Relaxed structures: Fm-3m HfO2(111) on P-3m1 Mg3Nb6O11(0001)

6 cells of HfO2(111) on 2 of Mg3Nb6O11(0001), with [1-21] along [2-1-10]; the film is strained by −2.2% and −2.2% in the plane and +2.9% along its normal. The learned potential PET-MAD placed the film on the substrate, for up to three pairs of terminations. DFT then relaxed up to 6 Å on each side of the interface, with the rest of the substrate held and the rest of the film rigid, and the same atoms of each slab alone.

The interface (42 Hf, 18 Mg, 36 Nb and 150 O atoms), relaxed in r2SCAN+rVV10:
246
Lattice="-3.0156 5.2232 0 -9.0469 -5.2232 0 0 0 57.6" pbc="T T F"
Mg -12.016 0.022 6.989
Mg -9.067 -1.753 7.862
Mg -2.986 -1.723 7.953
O -9.043 -3.623 8.245
O -10.672 -0.798 8.248
O -1.354 -0.783 8.206
O -7.508 -0.852 8.373
O -4.574 -0.831 8.355
O -6.021 1.678 8.354
O -6.053 -3.491 8.543
O -2.987 1.759 8.554
Nb -6.027 -1.61 9.532
Nb -7.424 0.807 9.526
Nb -4.634 0.807 9.535
Nb -7.636 -4.408 9.612
Nb -1.395 0.807 9.601
Nb -3.012 3.61 9.602
O -10.53 -2.596 10.71
O -7.555 -2.606 10.726
O -4.519 -2.609 10.726
O -9.052 -0.014 10.726
O -3.011 -0.018 10.714
O -4.536 2.626 10.714
Nb -9.042 -3.614 11.875
Nb -10.667 -0.803 11.875
Nb -7.417 -0.801 11.862
Nb -4.642 -0.808 11.86
Nb -6.032 1.604 11.861
Nb -4.411 4.417 11.873
O -9.047 -1.741 13.056
O -3.016 -1.741 13.056
O -7.634 -4.408 13.164
O -6.031 -1.631 13.164
O -7.444 0.816 13.164
O -4.619 0.816 13.164
O -1.413 0.816 13.164
O -3.016 3.592 13.164
Mg -6.031 -3.482 13.882
Mg -3.016 1.741 13.882
Mg -6.031 0 14.449
Mg 0 0 14.449
Mg -9.047 -1.741 15.016
Mg -3.016 -1.741 15.016
O -9.047 -3.592 15.733
O -10.65 -0.815 15.733
O -7.444 -0.815 15.733
O -4.619 -0.815 15.733
O -1.412 -0.816 15.733
O -6.031 1.631 15.733
O -6.031 -3.482 15.841
O -3.016 1.741 15.841
Nb -7.649 -4.416 17.03
Nb -6.031 -1.614 17.03
Nb -7.429 0.807 17.03
Nb -4.634 0.807 17.03
Nb -1.397 0.807 17.03
Nb -3.016 3.61 17.03
O -7.539 -2.612 18.171
O -4.523 -2.612 18.171
O -9.047 0 18.171
O -3.016 0 18.171
O -4.523 2.612 18.171
O -1.508 2.612 18.171
Nb -9.047 -3.609 19.313
Nb -10.665 -0.807 19.313
Nb -7.429 -0.807 19.313
Nb -4.634 -0.807 19.313
Nb -1.397 -0.807 19.313
Nb -6.031 1.614 19.313
O -9.047 -1.741 20.501
O -3.016 -1.741 20.501
O -7.634 -4.408 20.61
O -6.031 -1.631 20.61
O -7.444 0.816 20.61
O -4.619 0.816 20.61
O -1.413 0.816 20.61
O -3.016 3.592 20.61
Mg -6.031 -3.482 21.327
Mg -3.016 1.741 21.327
Mg -6.031 0 21.894
Mg 0 0 21.894
Mg -9.047 -1.741 22.461
Mg -3.016 -1.741 22.461
O -9.047 -3.592 23.178
O -10.65 -0.815 23.178
O -7.444 -0.815 23.178
O -4.619 -0.815 23.178
O -1.412 -0.816 23.178
O -6.031 1.631 23.178
O -6.031 -3.482 23.287
O -3.016 1.741 23.287
Nb -7.656 -4.421 24.487
Nb -6.039 -1.618 24.464
Nb -7.436 0.803 24.463
Nb -4.624 0.812 24.465
Nb -1.39 0.81 24.492
Nb -3.011 3.614 24.491
O -7.532 -2.611 25.604
O -4.538 -2.62 25.605
O -9.044 0.005 25.602
O -3.028 -0.003 25.604
O -4.533 2.605 25.602
O -1.51 2.609 25.608
Nb -7.48 -0.834 26.712
Nb -4.609 -0.823 26.714
Nb -6.031 1.645 26.712
Nb -9.055 -3.621 26.835
Nb -10.683 -0.814 26.834
Nb -1.399 -0.805 26.842
O -3.049 -1.759 27.809
O -9.035 -1.734 27.829
O -10.588 0.842 27.999
O -1.474 0.843 28.013
O -3.04 3.52 28.007
O -6.046 -1.639 28.076
O -7.454 0.827 28.07
O -4.627 0.802 28.078
Mg -6.039 -3.484 28.671
Mg -3.025 1.733 28.665
Mg -6.052 -0.004 29.066
O -9.017 1.732 30.781
O -3.068 1.721 30.757
O -6.05 0.003 30.933
O -9.036 -1.75 30.959
O -6.046 3.456 30.994
O -3.007 5.179 30.971
Hf -9.99 -3.511 31.742
Hf -10.08 -0.082 31.749
Hf -4.037 3.484 31.742
Hf -7.096 -1.759 31.839
Hf -3.987 -0.028 31.835
Hf -7.049 1.785 31.841
O -7.994 -3.509 32.487
O -5.083 -1.745 32.52
O -8.043 0.016 32.527
O -2.031 0.049 32.49
O -5 1.694 32.532
O -2.031 3.385 32.494
O -10.007 -3.515 33.931
O -10.079 -0.046 33.915
O -4.044 3.501 33.91
O -7.066 -1.763 33.965
O -4.009 -0.05 33.964
O -7.038 1.759 33.953
Hf -5.025 1.735 34.745
Hf -2.009 3.451 34.731
Hf -8.05 -3.515 34.772
Hf -5.035 -1.75 34.781
Hf -8.06 -0.021 34.752
Hf -1.999 -0.015 34.762
O -9.061 -1.753 35.503
O -6.045 -0.001 35.486
O -9.05 1.709 35.499
O -3.023 1.734 35.474
O -6.023 3.458 35.518
O -3.009 5.183 35.513
O -8.046 -3.502 36.977
O -5.03 -1.761 36.977
O -8.046 -0.02 36.977
O -2.015 -0.02 36.977
O -5.03 1.721 36.977
O -2.015 3.462 36.977
Hf -9.051 -1.761 37.745
Hf -6.035 -0.02 37.745
Hf -9.051 1.721 37.745
Hf -3.02 1.721 37.745
Hf -6.035 3.462 37.745
Hf -3.02 5.203 37.745
O -7.041 -1.762 38.511
O -10.056 -0.021 38.511
O -4.025 -0.021 38.511
O -7.041 1.72 38.511
O -1.009 1.72 38.511
O -4.025 3.462 38.511
O -9.051 -1.761 39.97
O -6.035 -0.02 39.97
O -9.051 1.721 39.97
O -3.02 1.721 39.97
O -6.035 3.462 39.97
O -3.02 5.203 39.97
Hf -7.04 -1.762 40.738
Hf -10.056 -0.02 40.738
Hf -4.025 -0.02 40.738
Hf -7.04 1.721 40.738
Hf -1.009 1.721 40.738
Hf -4.025 3.462 40.738
O -8.046 -3.503 41.504
O -5.03 -1.762 41.504
O -8.046 -0.021 41.504
O -2.015 -0.021 41.504
O -5.03 1.72 41.504
O -2.015 3.462 41.504
O -7.041 -1.761 42.963
O -10.056 -0.02 42.963
O -4.025 -0.02 42.963
O -7.041 1.721 42.963
O -1.01 1.721 42.963
O -4.025 3.462 42.963
Hf -8.046 -3.503 43.731
Hf -5.03 -1.761 43.731
Hf -8.046 -0.02 43.731
Hf -2.014 -0.02 43.731
Hf -5.03 1.721 43.731
Hf -2.014 3.462 43.731
O -9.051 -1.762 44.498
O -6.035 -0.021 44.498
O -9.051 1.72 44.498
O -3.02 1.72 44.498
O -6.035 3.462 44.498
O -3.02 5.203 44.498
O -8.045 -3.503 45.966
O -5.03 -1.762 45.966
O -8.045 -0.021 45.966
O -2.014 -0.021 45.966
O -5.03 1.72 45.966
O -2.014 3.461 45.966
Hf -9.053 -1.763 46.734
Hf -6.037 -0.022 46.734
Hf -9.053 1.719 46.734
Hf -3.022 1.719 46.734
Hf -6.037 3.46 46.734
Hf -3.022 5.201 46.734
O -7.04 -1.763 47.509
O -10.055 -0.021 47.509
O -4.024 -0.021 47.509
O -7.04 1.72 47.509
O -1.008 1.72 47.509
O -4.024 3.461 47.509
O -9.05 -1.762 48.92
O -6.034 -0.021 48.92
O -9.05 1.72 48.92
O -3.018 1.72 48.92
O -6.034 3.461 48.92
O -3.018 5.202 48.92
Hf -7.042 -1.765 49.688
Hf -10.057 -0.024 49.688
Hf -4.026 -0.024 49.688
Hf -7.042 1.717 49.688
Hf -1.01 1.717 49.688
Hf -4.026 3.458 49.688
O -8.044 -3.503 50.529
O -5.029 -1.761 50.529
O -8.044 -0.02 50.529
O -2.013 -0.02 50.529
O -5.029 1.721 50.529
O -2.013 3.462 50.529

The strained slab of Fm-3m HfO2(111) alone (42 Hf and 84 O atoms), relaxed in r2SCAN+rVV10:
126
Lattice="-3.0156 5.2232 0 -9.0469 -5.2232 0 0 0 33.6" pbc="T T F"
O -9.059 -1.766 7.005
O -6.043 -0.025 7.005
O -9.059 1.716 7.005
O -3.028 1.716 7.005
O -6.043 3.457 7.005
O -3.028 5.198 7.005
Hf -7.049 -1.766 7.84
Hf -10.065 -0.025 7.84
Hf -4.034 -0.025 7.84
Hf -7.049 1.716 7.84
Hf -1.018 1.716 7.84
Hf -4.034 3.457 7.84
O -8.054 -3.507 8.61
O -5.038 -1.766 8.61
O -8.054 -0.025 8.61
O -2.023 -0.025 8.61
O -5.038 1.716 8.61
O -2.023 3.457 8.61
O -7.049 -1.766 10.023
O -10.065 -0.024 10.023
O -4.034 -0.024 10.023
O -7.049 1.717 10.023
O -1.018 1.717 10.023
O -4.034 3.458 10.023
Hf -8.055 -3.507 10.798
Hf -5.039 -1.766 10.798
Hf -8.055 -0.024 10.798
Hf -2.024 -0.024 10.798
Hf -5.039 1.717 10.798
Hf -2.024 3.458 10.798
O -9.06 -1.765 11.57
O -6.044 -0.024 11.57
O -9.06 1.717 11.57
O -3.029 1.717 11.57
O -6.044 3.458 11.57
O -3.029 5.199 11.57
O -8.055 -3.506 13.039
O -5.04 -1.764 13.039
O -8.055 -0.023 13.039
O -2.024 -0.023 13.039
O -5.04 1.718 13.039
O -2.024 3.459 13.039
Hf -9.06 -1.765 13.807
Hf -6.045 -0.024 13.807
Hf -9.06 1.717 13.807
Hf -3.029 1.717 13.807
Hf -6.045 3.458 13.807
Hf -3.029 5.199 13.807
O -7.05 -1.765 14.573
O -10.066 -0.024 14.573
O -4.035 -0.024 14.573
O -7.05 1.717 14.573
O -1.019 1.717 14.573
O -4.034 3.458 14.573
O -9.06 -1.764 16.032
O -6.045 -0.023 16.032
O -9.06 1.718 16.032
O -3.029 1.718 16.032
O -6.045 3.459 16.032
O -3.029 5.2 16.032
Hf -7.05 -1.765 16.8
Hf -10.066 -0.024 16.8
Hf -4.034 -0.024 16.8
Hf -7.05 1.717 16.8
Hf -1.019 1.717 16.8
Hf -4.034 3.458 16.8
O -8.055 -3.506 17.567
O -5.04 -1.765 17.567
O -8.055 -0.024 17.567
O -2.024 -0.024 17.567
O -5.04 1.717 17.567
O -2.024 3.458 17.567
O -7.05 -1.764 19.026
O -10.066 -0.023 19.026
O -4.034 -0.023 19.026
O -7.05 1.718 19.026
O -1.019 1.718 19.026
O -4.035 3.459 19.026
Hf -8.055 -3.506 19.794
Hf -5.039 -1.765 19.794
Hf -8.055 -0.024 19.794
Hf -2.024 -0.024 19.794
Hf -5.04 1.717 19.794
Hf -2.024 3.458 19.794
O -9.06 -1.765 20.56
O -6.045 -0.024 20.56
O -9.06 1.717 20.56
O -3.029 1.717 20.56
O -6.045 3.458 20.56
O -3.029 5.199 20.56
O -8.055 -3.506 22.028
O -5.039 -1.765 22.028
O -8.055 -0.024 22.028
O -2.023 -0.024 22.028
O -5.039 1.717 22.028
O -2.023 3.458 22.028
Hf -9.062 -1.766 22.796
Hf -6.047 -0.025 22.796
Hf -9.062 1.716 22.796
Hf -3.031 1.716 22.796
Hf -6.047 3.457 22.796
Hf -3.031 5.198 22.796
O -7.049 -1.766 23.571
O -10.065 -0.025 23.571
O -4.033 -0.025 23.571
O -7.049 1.716 23.571
O -1.018 1.716 23.571
O -4.033 3.457 23.571
O -9.059 -1.766 24.982
O -6.043 -0.025 24.982
O -9.059 1.716 24.982
O -3.028 1.716 24.982
O -6.043 3.457 24.982
O -3.028 5.199 24.982
Hf -7.051 -1.768 25.75
Hf -10.067 -0.027 25.75
Hf -4.035 -0.027 25.75
Hf -7.051 1.714 25.75
Hf -1.02 1.714 25.75
Hf -4.035 3.455 25.75
O -8.054 -3.506 26.591
O -5.038 -1.765 26.591
O -8.054 -0.024 26.591
O -2.022 -0.024 26.591
O -5.038 1.717 26.591
O -2.022 3.458 26.591
